Relaxed crystal structures

CaThBr6 (Pmma), relaxed in r2SCAN+rVV10:
{"group": "Pmma", "cell": {"a": 9.079, "b": 4.211, "c": 12.131}, "sites": [["Ca", "2e", 0.25, 0, 0.2328], ["Th", "2f", 0.25, 0.5, 0.7564], ["Br", "2e", 0.25, 0, 0.5869], ["Br", "2f", 0.25, 0.5, 0.0664], ["Br", "4i", 0.0667, 0, 0.8632], ["Br", "4j", 0.0565, 0.5, 0.3478]]}

BaThBr6 (Pmma), relaxed in r2SCAN+rVV10:
{"group": "Pmma", "cell": {"a": 9.434, "b": 4.545, "c": 11.585}, "sites": [["Ba", "2e", 0.25, 0, 0.2472], ["Th", "2f", 0.25, 0.5, 0.7683], ["Br", "2e", 0.25, 0, 0.59], ["Br", "2f", 0.25, 0.5, 0.0405], ["Br", "4i", 0.0717, 0, 0.8622], ["Br", "4j", 0.0366, 0.5, 0.3497]]}

Cs2ThBr6 (P-3m1), relaxed in r2SCAN+rVV10:
{"group": "P-3m1", "cell": {"a": 7.869, "c": 6.312}, "sites": [["Cs", "2d", "1/3", "2/3", 0.7453], ["Th", "1a", 0, 0, 0], ["Br", "6i", 0.1728, 0.8272, 0.2493]]}

SrThBr6 (R-3), relaxed in r2SCAN+rVV10:
{"group": "R-3", "cell": {"a": 7.09, "c": 20.006}, "sites": [["Sr", "3b", 0, 0, 0.5], ["Th", "3a", 0, 0, 0], ["Br", "18f", 0.3408, 0.0252, 0.0812]]}

SrThBr6 (P-31c), relaxed in r2SCAN+rVV10:
{"group": "P-31c", "cell": {"a": 7.568, "c": 12.574}, "sites": [["Sr", "2a", 0, 0, 0.25], ["Th", "2c", "1/3", "2/3", 0.25], ["Br", "12i", 0.3246, 0.3527, 0.3787]]}

CsRbThBr6 (I-4), relaxed in r2SCAN+rVV10:
{"group": "I-4", "cell": {"a": 7.711, "c": 11.378}, "sites": [["Th", "2a", 0, 0, 0], ["Cs", "2c", 0, 0.5, 0.25], ["Rb", "2d", 0, 0.5, 0.75], ["Br", "4e", 0, 0, 0.25], ["Br", "8g", 0.2982, 0.2134, 0.0069]]}
